Relaxed structures: amorphous Si50Al29Zr21 oxide

A learned potential made each cell by melting and quenching, and DFT then relaxed it at 0 K.

A cell of the glass, with its volume free (Al10O63Si17Zr7), relaxed in r2SCAN+rVV10:
97
Lattice="10.8242 0 0 0 10.8242 0 0 0 10.8242" pbc="T T T"
Si 9.606 1.021 0.121
Al 10.766 3.92 0.141
O 2.777 0.163 0.178
O 4.593 8.276 0.321
O 10.772 2.098 0.471
O 1.606 3.893 0.646
Al 3.306 4.196 0.63
Si 5.141 6.809 0.558
Zr 1.978 1.702 1.12
Al 0.717 7.637 1.078
O 3.852 5.861 1.162
O 6.238 1.807 1.254
O 9.575 4.302 1.321
O 9.127 0.219 1.417
Si 7.856 7.217 1.481
O 10.315 8.698 1.451
O 3.686 2.753 1.554
O 6.312 6.723 1.659
O 7.829 8.779 1.952
Si 9.226 9.602 2.122
O 1.69 7.114 2.343
Al 5.076 2.18 2.512
Si 3.005 6.311 2.645
O 8.714 6.38 2.56
Si 9.185 4.836 2.754
O 1.765 0.987 2.901
O 2.675 4.86 3.18
O 8.046 3.972 3.539
O 4.052 7.189 3.475
O 4.322 1.019 3.569
O 5.48 3.542 3.55
O 9.617 9.882 3.663
O 10.399 4.818 3.841
Si 2.818 1.125 4.181
Si 6.661 4.272 4.306
O 7.428 0.099 4.617
O 6.541 5.855 4.619
O 2.525 2.566 4.833
Al 2.466 4.246 4.768
Si 9.041 10.735 4.877
Zr 5.305 7.361 4.968
O 9.881 7.06 5.147
O 9.805 1.283 5.19
O 4.945 9.548 5.191
Si 10.457 5.582 5.264
O 2.54 10.822 5.331
O 7.093 8.467 5.462
Si 6.436 10.038 5.552
O 3.809 4.936 5.731
O 1.219 5.303 5.663
O 6.653 3.706 5.923
Al 8.719 7.974 5.99
O 1.93 8.041 6.234
O 9.2 9.707 6.187
O 9.595 4.893 6.527
Al 4.897 3.822 6.61
Zr 3.18 9.479 6.595
Si 10.081 1.843 6.708
O 4.352 7.477 6.666
O 0.413 2.909 6.876
O 6.474 0.007 6.962
Al 8.115 3.988 7.04
Zr 2.668 6.342 7.024
O 8.674 2.38 7.297
O 10.599 0.515 7.546
O 4.036 2.558 7.458
O 8.656 7.663 7.706
Al 0.43 4.396 7.812
O 5.262 4.894 7.899
O 2.212 4.41 8.039
O 0.551 6.265 8.101
Zr 9.394 9.675 8.326
O 2.176 10.124 8.34
O 7.714 5.066 8.444
O 4.796 9.707 8.512
Si 3.055 3.113 8.629
Si 6.182 10.568 8.554
Al 1.068 0.582 8.788
O 2.691 7.347 8.838
O 10.604 8.309 9.087
O 7.589 9.901 9.071
O 1.933 2.037 9.176
Si 6.204 4.855 9.175
Zr 9.35 6.349 9.164
O 10.245 4.309 9.306
Si 1.126 7.342 9.397
O 5.944 1.046 9.491
O 10.439 0.068 9.885
O 3.842 3.743 9.89
Zr 3.351 9.393 10.029
O 6.483 3.557 10.085
O 5.704 6.091 10.072
O 8.317 1.752 10.339
Si 6.713 2.024 10.569
O 0.353 6.404 10.612
O 1.682 8.419 10.663
O 8.369 6.95 10.775

A cell of the glass, with its volume free (Al10O67Si18Zr8), relaxed in r2SCAN+rVV10:
103
Lattice="10.8662 0 0 0 10.8662 0 0 0 10.8662" pbc="T T T"
O 1.216 3.901 0.021
Si 2.469 1.217 0.119
O 9.502 3.955 0.05
O 3.85 7.603 0.145
Al 4.966 3.372 0.442
O 7.154 9.899 0.755
Si 10.841 3.893 1.02
Zr 7.356 8.01 1.194
O 7.996 1.515 1.377
O 8.056 6.113 1.431
O 2.188 1.121 1.68
O 5.553 6.858 1.75
O 9.581 8.653 1.66
Si 4.139 7.701 1.771
O 10.445 2.61 1.954
O 5.684 3.651 2.026
O 10.158 0.166 2.227
O 0.367 4.974 2.178
O 4.385 9.23 2.242
Si 9.32 1.537 2.323
O 3.111 6.938 2.729
Zr 6.859 5.464 2.787
Si 10.096 9.572 2.892
Al 2.75 1.725 3.208
O 7.958 3.709 3.183
O 7.215 8.03 3.185
O 4.544 1.437 3.287
Zr 6.476 2.215 3.303
O 0.686 9.285 3.512
O 2.004 3.282 3.577
Si 0.939 4.511 3.631
O 8.646 1.491 3.843
O 6.572 10.529 3.922
Zr 4.521 10.164 3.988
O 2.578 0.166 4.226
Si 7.475 9.2 4.226
O 9.064 9.606 4.177
O 5.231 5.693 4.291
O 1.5 5.822 4.461
O 10.511 4.344 4.613
O 7.911 5.766 4.556
Al 8.787 4.232 4.67
Zr 3.417 6.635 4.7
Si 1.257 10.208 4.745
O 4.096 8.467 4.928
O 6.069 3.259 5
O 0.243 0.535 5.149
Si 5.562 4.699 5.594
O 7.103 8.476 5.645
Zr 9.337 1.061 5.717
O 1.475 9.216 5.961
O 8.9 3.051 6.058
O 3.977 4.659 6.081
O 3.394 2.186 6.236
Al 7.722 6.712 6.159
O 5.078 10.799 6.158
Zr 0.445 5.742 6.385
O 9.466 6.411 6.388
O 1.395 3.974 6.556
O 6.49 5.489 6.63
O 2.386 6.694 6.606
O 8.025 10.855 6.625
Si 2.926 3.633 6.872
Si 4.277 1.084 7.016
Zr 6.589 9.747 7.363
Al 1.155 8.995 7.616
Al 9.215 3.143 7.791
O 7.388 7.813 7.845
O 5.423 1.843 7.861
O 3.2 0.317 7.954
O 10.043 1.625 8.099
O 0.471 7.406 8.111
Al 3.02 6.978 8.181
O 10.214 4.473 8.326
O 0.223 10.213 8.314
O 3.142 3.776 8.44
O 7.683 3.076 8.514
O 2.71 8.745 8.528
O 4.601 6.59 8.625
O 5.159 9.621 8.781
Si 6.591 2.02 8.968
Si 3.633 10.047 9.044
O 7.246 0.52 9.192
Si 10.726 0.616 9.193
O 8.161 5.671 9.247
Si 7.667 7.179 9.284
O 2.11 6.124 9.524
Si 9.562 5.033 9.717
Si 0.766 7.071 9.712
Al 2.67 4.265 10.027
O 1.094 1.241 10.054
O 8.625 8.17 10.137
Si 4.802 6.532 10.211
O 6.355 7.127 10.28
O 9.643 10.819 10.348
O 6.062 2.425 10.42
O 10.482 6.182 10.354
O 0.709 8.464 10.507
O 3.286 10.74 10.463
O 4.372 4.978 10.687
O 3.398 2.613 10.831
Al 9.985 9.074 10.834
Al 7.854 0.379 10.854

A cell of the glass, with its volume free (Al10O63Si17Zr7), relaxed in r2SCAN+rVV10:
97
Lattice="10.6663 0 0 0 10.6663 0 0 0 10.6663" pbc="T T T"
Al 10.326 2.473 0.021
O 5.275 6.587 0.01
O 5.359 9.2 0.202
Si 4.397 7.929 0.339
Si 7.49 3.819 0.397
Al 2.498 2.988 0.635
O 5.246 1.2 0.745
O 8.86 3.079 0.911
O 8.517 9.639 1
Si 0.686 5.463 1.108
O 2.13 4.664 1.196
Zr 6.64 10.296 1.308
O 0.976 2.301 1.368
O 1.069 7.004 1.38
O 6.309 3.851 1.485
O 3.664 7.607 1.758
O 3.671 2.894 2.033
Al 5.468 2.438 2.119
O 7.145 1.355 2.284
O 10.447 4.836 2.277
Si 2.244 7.351 2.472
O 5.682 9.432 2.809
Si 0.87 2.032 3.006
Al 2.848 4.238 2.966
Al 8.351 2.227 3.234
O 1.821 8.727 3.177
O 1.787 0.713 3.332
O 10.001 1.745 3.268
O 8.895 6.637 3.335
O 6.053 6.714 3.274
Si 9.475 5.163 3.514
O 2.324 6.09 3.531
O 8.264 4.04 3.588
O 1.518 3.319 3.747
O 5.856 2.767 3.827
Si 6.199 8.252 3.752
O 4.16 4.684 4.074
Si 1.835 10.004 4.138
Zr 6.193 4.908 4.197
O 7.672 8.722 4.224
O 8.026 1.54 4.979
O 10.173 5.328 5.007
O 5.243 8.285 5.143
O 0.55 9.867 5.096
O 3.145 9.916 5.123
Al 3.19 5.704 5.244
Zr 8.771 7.427 5.201
Al 6.344 2.101 5.367
O 7.228 6.245 5.677
Si 3.801 8.631 5.819
O 2.717 7.384 5.902
O 6.529 3.746 6.002
Al 0.39 4.195 6.003
O 5.077 1.143 6.078
O 10.182 2.695 6.087
O 2.16 4.493 6.129
O 4.774 5.802 6.2
Si 9.044 1.604 6.307
Si 0.118 9.655 6.631
O 10.098 8.198 6.698
O 7.703 8.459 6.849
O 9.802 0.264 6.906
Zr 6.103 7.374 7.098
Al 5.512 4.508 7.158
Si 4.284 1.61 7.364
O 7.789 1.795 7.384
O 4.316 8.594 7.381
O 4.357 3.264 7.487
O 2.638 1.541 7.602
O 1.354 9.675 7.73
O 0.411 4.569 7.821
Zr 2.428 3.826 8.205
Al 8.751 7.973 8.238
O 9.055 6.219 8.286
Zr 2.517 7.483 8.264
O 6.09 5.578 8.388
O 3.086 5.589 8.595
O 4.998 0.97 8.688
Si 10.462 5.709 8.822
O 0.733 7.021 8.834
Si 8.022 1.976 8.988
Zr 1.42 0.6 9.071
O 9.522 2.514 9.099
O 7.099 7.666 9.098
O 9.54 9.154 9.21
O 1.316 2.692 9.706
O 6.982 3.014 9.688
O 7.883 0.542 9.804
Si 6.592 6.283 9.802
O 3.189 8.122 9.935
O 3.749 2.882 10.019
Si 4.317 1.34 10.11
O 2.932 0.438 10.251
Si 9.137 10.225 10.308
O 10.471 0.548 10.449
O 10.636 5.095 10.357
O 7.669 5.383 10.592

A cell of the glass, with its volume free (Al10O63Si17Zr7), relaxed in r2SCAN+rVV10:
97
Lattice="10.9336 0 0 0 10.9336 0 0 0 10.9336" pbc="T T T"
Zr 2.775 7.544 0.103
O 1.779 5.693 0.238
O 7.544 6.695 0.213
O 0.08 10.61 0.159
O 7.616 3.559 0.311
O 10 5.688 0.621
O 6.664 9.071 0.718
Si 0.506 4.875 0.945
Zr 3.799 1.584 1.03
O 1.65 8.684 1.211
Al 8.948 7.038 1.269
O 9.966 8.406 1.291
Si 0.232 9.452 1.302
O 5.297 2.769 1.421
O 4.556 10.84 1.446
Si 6.646 3.647 1.691
O 6.088 5.168 1.801
Zr 5.938 7.116 1.796
Al 6.164 10.303 1.877
O 1.909 1.815 1.972
O 10.078 1.849 2.018
O 3.797 6.942 2.012
O 7.39 0.469 2.136
O 0.721 4.354 2.386
Si 0.477 1.14 2.506
O 7.842 7.113 2.634
O 0.333 10.444 2.613
Al 8.499 1.595 2.768
O 7.605 3.117 2.865
O 5.731 9.086 3.164
O 3.272 4.642 3.283
Si 3.511 6.208 3.444
Zr 1.889 3.32 3.816
O 0.751 1.427 4.112
O 9.789 6.164 4.144
O 4.981 6.476 4.134
O 9.061 0.661 4.246
O 2.306 6.883 4.288
Al 8.415 7.258 4.302
O 8.602 8.984 4.407
Si 5.409 9.651 4.669
O 0.795 8.994 4.8
O 4.042 10.515 4.778
O 3.283 2.499 5.036
Si 8.2 10.414 4.985
O 0.659 4.205 5.073
O 6.615 10.684 5.102
Si 10.58 5.401 5.284
Zr 0.033 10.748 5.295
O 7.243 6.583 5.392
Si 1.548 7.714 5.463
Si 5.697 6.877 5.564
O 5.393 8.46 5.749
Zr 3.455 0.912 6.088
O 0.447 6.6 6.143
O 9.08 10.532 6.382
O 1.374 0.982 6.474
O 9.533 4.973 6.549
O 2.523 8.127 6.641
O 7.281 2.91 6.805
O 4.989 6.117 6.799
O 10.161 2.273 6.852
Al 8.901 3.397 7.157
O 9.21 7.875 7.176
O 0.406 9.729 7.306
O 5.063 1.262 7.442
Si 0.575 1.86 7.621
Al 9.945 6.435 7.595
Al 9.634 9.43 7.659
Si 6.056 2.542 7.767
O 4.954 3.721 7.858
Al 2.016 9.225 7.9
O 3.107 10.621 7.872
O 1.596 3.071 8.01
Si 4.916 5.303 8.175
O 0.168 5.607 8.708
Al 4.294 0.417 8.915
O 0.195 1.091 8.983
O 8.923 3.544 9.012
O 3.519 5.566 8.975
O 8.78 6.109 9.032
O 6.209 5.575 9.111
O 6.863 8.124 9.105
O 6.676 2.135 9.225
Zr 1.792 4.592 9.208
O 9.277 10.034 9.216
O 2.145 8.361 9.413
Si 7.335 6.642 9.54
O 5.344 10.204 9.592
Si 10.067 0.286 9.93
Al 9.825 4.883 9.869
O 3.64 1.579 10.027
Si 8.003 2.57 10.042
Si 5.921 8.885 10.207
O 8.937 1.344 10.448
O 0.288 3.839 10.586
O 4.838 7.747 10.762
